Relaxed structures from a DFT study of 1,2,4-triazole adsorbed on dried amorphous SiO2, with strained, exposed Si and 1.4 free OH per nm²

They can include metastable forms and reference structures, such as a clean host or a free molecule. Learned potentials proposed many of the starting structures, and made any amorphous part.

A slab (C2H11N3O58Si29), relaxed in r2SCAN+rVV10 with the first 34 atoms held:
103
Lattice="12.0481 0 0 -0.1842 12.0409 0 0 0 31" pbc="T T F"
H 6.495 8.504 5
H 1.397 2.37 5.221
H 5.891 4.253 5.189
H 11.44 11.547 5.236
O 0.269 11.591 5.618
O 0.771 2.226 5.933
O 8.161 3.645 6.092
H 10.633 4.226 6.212
Si 6.606 3.958 6.436
Si 6.571 8.685 6.449
Si 0.771 0.764 6.654
O 7.192 10.182 6.744
H 2.94 4.14 6.884
Si 9.444 3.98 7.027
O 5.941 2.668 7.147
O 7.549 7.546 7.092
O 5.076 8.57 7.086
O 2.237 0.405 7.21
O 6.488 5.182 7.481
O 9.145 0.083 7.704
O 11.695 0.874 7.784
O 9.067 5.368 7.81
O 3.884 10.753 7.875
O 9.703 2.679 7.951
Si 7.654 6.183 7.968
Si 7.948 10.878 8
Si 3.326 0.06 8.346
Si 10.2 1.178 8.301
Si 4.285 9.267 8.312
O 8.806 9.659 8.647
O 2.967 8.441 8.835
O 6.863 11.426 9.101
O 5.329 9.28 9.562
O 2.308 11.819 9.685
Si 2.995 4.277 8.365
O 3.061 5.872 8.543
Si 5.359 2.494 8.63
O 4.485 1.14 8.656
O 4.361 3.693 9.016
O 1.77 3.611 9.219
O 7.369 6.427 9.541
O 6.679 2.603 9.55
Si 2.866 7.04 9.61
O 10.405 1.045 9.88
Si 9.166 9.518 10.243
O 1.416 6.807 10.306
O 10.65 10.06 10.547
O 9.194 3.194 10.712
O 4.106 7.121 10.667
Si 7.114 11.613 10.691
Si 7.71 2.538 10.772
Si 1.366 3.281 10.769
O 9.024 7.996 10.769
O 11.817 3.087 10.865
O 8.068 0.966 10.978
Si 10.475 2.199 11.018
Si 7.739 7.033 10.988
Si 5.048 8.427 10.954
O 8.068 10.377 11.077
Si 2.04 0.272 11.166
O 2.108 1.91 11.256
O 6.458 7.89 11.538
O 0.333 11.86 11.461
O 1.76 4.599 11.685
O 5.843 11.785 11.688
Si 1.196 6.136 11.768
Si 11.346 10.679 11.883
O 4.296 9.356 12.032
O 6.969 3.133 12.054
O 8.063 5.907 12.099
O 2.835 11.622 12.266
O 10.414 1.451 12.427
O 11.726 6.105 12.352
O 0.26 9.487 12.465
O 1.945 7.23 12.747
O 10.174 11.128 12.914
Si 3.616 10.425 13.039
Si 6.298 0.035 13.311
Si 9.418 0.485 13.389
Si 1.198 8.551 13.387
O 7.715 11.694 13.51
Si 7.354 2.756 13.588
Si 8.206 5.741 13.718
O 6.163 1.593 13.868
O 8.692 1.957 13.925
Si 11.363 6.339 13.939
H 6.67 7.33 13.945
O 2.455 9.537 13.874
O 4.856 11.14 13.898
O 9.768 6.087 14.115
O 7.636 4.267 14.208
O 0.049 7.798 14.355
O 7.327 6.875 14.478
O -0.019 5.205 14.9
N 10.208 0.341 15.084
H 0.899 5.335 15.146
H 10.596 10.312 15.155
C 10.552 11.284 15.619
H 10.066 2.337 15.864
C 10.384 1.321 16.022
N 11.007 11.613 16.819
N 10.99 0.884 17.098
H 11.464 11.02 17.493

A slab (C2H11N3O58Si29), relaxed in r2SCAN+rVV10 with the first 34 atoms held:
103
Lattice="12.0481 0 0 -0.1842 12.0409 0 0 0 31" pbc="T T F"
H 6.495 8.504 5
H 1.397 2.37 5.221
H 5.891 4.253 5.189
H 11.44 11.547 5.236
O 0.269 11.591 5.618
O 0.771 2.226 5.933
O 8.161 3.645 6.092
H 10.633 4.226 6.212
Si 6.606 3.958 6.436
Si 6.571 8.685 6.449
Si 0.771 0.764 6.654
O 7.192 10.182 6.744
H 2.94 4.14 6.884
Si 9.444 3.98 7.027
O 5.941 2.668 7.147
O 7.549 7.546 7.092
O 5.076 8.57 7.086
O 2.237 0.405 7.21
O 6.488 5.182 7.481
O 9.145 0.083 7.704
O 11.695 0.874 7.784
O 9.067 5.368 7.81
O 3.884 10.753 7.875
O 9.703 2.679 7.951
Si 7.654 6.183 7.968
Si 7.948 10.878 8
Si 3.326 0.06 8.346
Si 10.2 1.178 8.301
Si 4.285 9.267 8.312
O 8.806 9.659 8.647
O 2.967 8.441 8.835
O 6.863 11.426 9.101
O 5.329 9.28 9.562
O 2.308 11.819 9.685
Si 2.999 4.277 8.366
O 3.065 5.872 8.542
Si 5.36 2.493 8.63
O 4.485 1.14 8.657
O 4.364 3.694 9.017
O 1.774 3.608 9.219
O 6.682 2.594 9.548
O 7.37 6.423 9.542
Si 2.87 7.04 9.611
O 10.401 1.042 9.88
Si 9.17 9.516 10.242
O 1.421 6.801 10.306
O 10.653 10.058 10.548
O 9.192 3.192 10.716
O 4.112 7.12 10.665
Si 7.116 11.609 10.691
Si 7.709 2.535 10.773
Si 1.367 3.278 10.767
O 9.028 7.993 10.768
O 11.816 3.086 10.858
O 8.067 0.963 10.988
Si 10.476 2.197 11.015
Si 7.738 7.035 10.987
Si 5.051 8.427 10.955
O 8.074 10.377 11.078
Si 2.041 0.267 11.169
O 2.104 1.906 11.258
O 6.469 7.909 11.528
O 0.336 11.851 11.467
O 1.759 4.592 11.687
O 5.849 11.774 11.692
Si 1.197 6.131 11.768
Si 11.348 10.669 11.888
O 4.293 9.357 12.027
O 6.962 3.133 12.052
O 8.057 5.919 12.108
O 11.724 6.092 12.347
O 2.839 11.621 12.269
O 10.421 1.447 12.423
O 0.256 9.473 12.467
O 1.942 7.223 12.748
O 10.172 11.12 12.916
Si 3.614 10.418 13.042
Si 6.3 0.022 13.315
Si 9.422 0.474 13.379
Si 1.196 8.543 13.393
O 7.719 11.682 13.524
Si 7.346 2.746 13.582
Si 8.182 5.728 13.724
O 6.162 1.582 13.868
O 8.689 1.95 13.906
Si 11.349 6.336 13.929
O 2.453 9.53 13.872
O 4.858 11.128 13.901
O 9.75 6.101 14.101
H 7.093 7.633 14.132
O 7.639 4.249 14.216
O 0.047 7.778 14.352
O 7.222 6.765 14.519
O -0.051 5.186 14.896
N 10.278 0.406 15.048
H 0.87 5.321 15.127
H 10.624 10.377 15.305
H 10.286 2.483 15.584
C 10.673 11.384 15.684
C 10.566 1.465 15.8
N 11.278 1.032 16.831
N 11.287 11.731 16.787
H 11.678 1.573 17.579

A slab (C2H11N3O58Si29), relaxed in r2SCAN+rVV10 with the first 34 atoms held:
103
Lattice="12.0481 0 0 -0.1842 12.0409 0 0 0 31" pbc="T T F"
H 6.495 8.504 5
H 1.397 2.37 5.221
H 5.891 4.253 5.189
H 11.44 11.547 5.236
O 0.269 11.591 5.618
O 0.771 2.226 5.933
O 8.161 3.645 6.092
H 10.633 4.226 6.212
Si 6.606 3.958 6.436
Si 6.571 8.685 6.449
Si 0.771 0.764 6.654
O 7.192 10.182 6.744
H 2.94 4.14 6.884
Si 9.444 3.98 7.027
O 5.941 2.668 7.147
O 7.549 7.546 7.092
O 5.076 8.57 7.086
O 2.237 0.405 7.21
O 6.488 5.182 7.481
O 9.145 0.083 7.704
O 11.695 0.874 7.784
O 9.067 5.368 7.81
O 3.884 10.753 7.875
O 9.703 2.679 7.951
Si 7.654 6.183 7.968
Si 7.948 10.878 8
Si 3.326 0.06 8.346
Si 10.2 1.178 8.301
Si 4.285 9.267 8.312
O 8.806 9.659 8.647
O 2.967 8.441 8.835
O 6.863 11.426 9.101
O 5.329 9.28 9.562
O 2.308 11.819 9.685
Si 2.999 4.277 8.365
O 3.066 5.872 8.542
Si 5.36 2.493 8.63
O 4.486 1.14 8.657
O 4.364 3.693 9.017
O 1.774 3.608 9.218
O 6.682 2.596 9.547
O 7.372 6.421 9.543
Si 2.87 7.04 9.611
O 10.402 1.044 9.88
Si 9.17 9.516 10.242
O 1.421 6.801 10.305
O 10.653 10.059 10.551
O 9.191 3.193 10.716
O 4.112 7.12 10.665
Si 7.116 11.61 10.691
Si 7.708 2.536 10.773
Si 1.367 3.278 10.766
O 9.029 7.993 10.768
O 11.816 3.088 10.858
O 8.066 0.964 10.987
Si 10.476 2.2 11.013
Si 7.737 7.036 10.988
Si 5.051 8.427 10.955
O 8.076 10.378 11.078
Si 2.041 0.267 11.169
O 2.103 1.905 11.258
O 6.47 7.911 11.525
O 0.337 11.85 11.47
O 1.76 4.593 11.687
O 5.851 11.774 11.694
Si 1.198 6.132 11.767
Si 11.348 10.669 11.892
O 6.957 3.135 12.05
O 4.293 9.358 12.026
O 8.057 5.921 12.111
O 11.725 6.092 12.346
O 2.84 11.622 12.27
O 10.424 1.448 12.42
O 0.255 9.473 12.47
O 1.943 7.223 12.747
O 10.173 11.121 12.921
Si 3.615 10.418 13.042
Si 6.302 0.022 13.317
Si 9.424 0.478 13.379
Si 1.198 8.542 13.393
O 7.722 11.684 13.529
Si 7.343 2.748 13.58
Si 8.182 5.728 13.726
O 6.161 1.583 13.867
O 8.688 1.955 13.899
Si 11.35 6.335 13.928
O 2.454 9.53 13.872
O 4.86 11.128 13.902
O 9.75 6.105 14.1
O 7.634 4.251 14.215
H 7.172 7.661 14.206
O 0.05 7.775 14.353
O 7.222 6.759 14.529
O -0.053 5.182 14.893
N 10.3 0.437 15.038
H 0.871 5.314 15.12
H 10.627 10.411 15.351
H 10.357 2.533 15.499
C 10.625 1.518 15.743
C 10.699 11.43 15.694
N 11.36 1.11 16.768
N 11.348 11.805 16.767
H 11.789 1.672 17.484

A slab (C2H11N3O58Si29), relaxed in r2SCAN+rVV10 with the first 34 atoms held:
103
Lattice="12.0481 0 0 -0.1842 12.0409 0 0 0 31" pbc="T T F"
H 6.495 8.504 5
H 1.397 2.37 5.221
H 5.891 4.253 5.189
H 11.44 11.547 5.236
O 0.269 11.591 5.618
O 0.771 2.226 5.933
O 8.161 3.645 6.092
H 10.633 4.226 6.212
Si 6.606 3.958 6.436
Si 6.571 8.685 6.449
Si 0.771 0.764 6.654
O 7.192 10.182 6.744
H 2.94 4.14 6.884
Si 9.444 3.98 7.027
O 5.941 2.668 7.147
O 7.549 7.546 7.092
O 5.076 8.57 7.086
O 2.237 0.405 7.21
O 6.488 5.182 7.481
O 9.145 0.083 7.704
O 11.695 0.874 7.784
O 9.067 5.368 7.81
O 3.884 10.753 7.875
O 9.703 2.679 7.951
Si 7.654 6.183 7.968
Si 7.948 10.878 8
Si 3.326 0.06 8.346
Si 10.2 1.178 8.301
Si 4.285 9.267 8.312
O 8.806 9.659 8.647
O 2.967 8.441 8.835
O 6.863 11.426 9.101
O 5.329 9.28 9.562
O 2.308 11.819 9.685
Si 2.995 4.279 8.364
O 3.073 5.873 8.534
Si 5.358 2.494 8.63
O 4.487 1.139 8.656
O 4.357 3.69 9.017
O 1.765 3.619 9.217
O 7.379 6.419 9.546
O 6.676 2.606 9.554
Si 2.869 7.038 9.605
O 10.408 1.045 9.882
Si 9.164 9.513 10.243
O 1.418 6.795 10.291
O 10.651 10.056 10.538
O 9.197 3.193 10.706
O 4.104 7.12 10.666
Si 7.114 11.61 10.69
Si 7.715 2.534 10.768
Si 1.368 3.286 10.768
O 9.024 7.993 10.775
O 11.819 3.083 10.88
O 8.072 0.962 10.974
Si 10.475 2.197 11.021
Si 7.734 7.034 10.997
Si 5.046 8.427 10.953
O 8.068 10.375 11.076
Si 2.039 0.279 11.163
O 2.114 1.916 11.252
O 0.327 11.876 11.449
O 6.455 7.895 11.525
O 1.757 4.601 11.687
O 5.837 11.79 11.678
Si 1.199 6.142 11.761
Si 11.346 10.688 11.866
O 4.286 9.361 12.023
O 6.987 3.121 12.062
O 8.05 5.912 12.119
O 11.72 6.117 12.326
O 2.826 11.625 12.268
O 10.398 1.468 12.443
O 0.263 9.509 12.466
O 1.939 7.251 12.724
O 10.17 11.14 12.89
Si 3.61 10.426 13.035
Si 6.288 0.033 13.302
Si 9.408 0.475 13.393
Si 1.198 8.56 13.38
O 7.705 11.693 13.492
Si 7.36 2.743 13.597
Si 8.22 5.735 13.732
O 6.162 1.589 13.87
Si 11.381 6.356 13.917
O 2.453 9.542 13.876
O 4.849 11.142 13.892
O 8.694 1.944 13.971
O 9.785 6.08 14.107
O 7.633 4.259 14.212
O 0.034 7.814 14.339
H 6.461 6.933 14.405
O 7.407 6.874 14.553
H 11.891 4.381 14.802
O 0.133 5.294 14.857
H 10.705 10.255 14.99
N 10.136 0.226 15.112
C 10.54 11.157 15.556
H 9.708 2.066 16.129
C 10.132 1.079 16.181
N 10.865 11.364 16.824
N 10.691 0.561 17.245
H 11.324 10.727 17.455

A slab (C2H11N3O58Si29), relaxed in r2SCAN+rVV10 with the first 34 atoms held:
103
Lattice="12.0481 0 0 -0.1842 12.0409 0 0 0 31" pbc="T T F"
H 6.495 8.504 5
H 1.397 2.37 5.221
H 5.891 4.253 5.189
H 11.44 11.547 5.236
O 0.269 11.591 5.618
O 0.771 2.226 5.933
O 8.161 3.645 6.092
H 10.633 4.226 6.212
Si 6.606 3.958 6.436
Si 6.571 8.685 6.449
Si 0.771 0.764 6.654
O 7.192 10.182 6.744
H 2.94 4.14 6.884
Si 9.444 3.98 7.027
O 5.941 2.668 7.147
O 7.549 7.546 7.092
O 5.076 8.57 7.086
O 2.237 0.405 7.21
O 6.488 5.182 7.481
O 9.145 0.083 7.704
O 11.695 0.874 7.784
O 9.067 5.368 7.81
O 3.884 10.753 7.875
O 9.703 2.679 7.951
Si 7.654 6.183 7.968
Si 7.948 10.878 8
Si 3.326 0.06 8.346
Si 10.2 1.178 8.301
Si 4.285 9.267 8.312
O 8.806 9.659 8.647
O 2.967 8.441 8.835
O 6.863 11.426 9.101
O 5.329 9.28 9.562
O 2.308 11.819 9.685
Si 3.042 4.264 8.356
O 3.133 5.862 8.477
O 4.478 1.132 8.636
Si 5.373 2.459 8.632
O 4.406 3.68 9.031
O 1.807 3.603 9.195
O 7.373 6.409 9.544
O 6.679 2.382 9.582
Si 2.888 7.012 9.554
O 10.346 1.075 9.889
O 1.412 6.748 10.172
Si 9.147 9.511 10.247
O 4.124 7.065 10.616
O 10.581 10.122 10.625
O 9.082 3.204 10.651
Si 1.352 3.296 10.735
O 9.032 7.985 10.747
Si 7.043 11.547 10.702
O 11.785 3.149 10.771
Si 7.643 2.502 10.853
Si 5.035 8.387 10.933
Si 10.43 2.295 10.969
Si 7.747 7.025 10.99
O 8.001 10.318 11.068
Si 1.989 0.267 11.158
O 8.06 0.888 11.219
O 2.055 1.911 11.247
O 6.452 7.871 11.521
O 0.273 11.89 11.472
O 1.761 4.614 11.636
O 5.71 11.707 11.589
Si 1.179 6.155 11.661
O 4.197 9.287 11.968
Si 11.239 10.777 11.971
O 6.821 3.12 12.061
O 8.14 5.932 12.107
O 11.719 6.1 12.244
O 2.768 11.586 12.254
O 10.268 1.639 12.403
O 1.882 7.325 12.576
O 0.081 9.575 12.634
O 10.02 11.349 12.912
Si 9.058 0.582 12.988
Si 3.52 10.342 12.993
Si 5.972 11.937 13.241
Si 1.105 8.553 13.373
O 7.558 11.558 13.398
Si 7.04 2.769 13.663
Si 8.376 5.658 13.699
O 5.965 1.415 13.754
O 8.408 1.837 13.876
Si 11.489 6.215 13.877
O 2.383 9.494 13.852
O 4.768 10.986 13.855
H 3.814 2.286 13.995
O 7.822 4.215 14.144
O 9.896 6.058 14.107
C 4.074 3.294 14.26
N 5.35 3.693 14.324
O 0.105 7.67 14.345
N 3.198 4.272 14.547
H 7.514 7.621 14.485
H 1.083 4.772 14.596
O 7.399 6.671 14.563
O 0.145 5.005 14.672
N 5.258 4.998 14.67
C 3.977 5.321 14.793
H 6.081 5.614 14.75
H 3.648 6.314 15.055
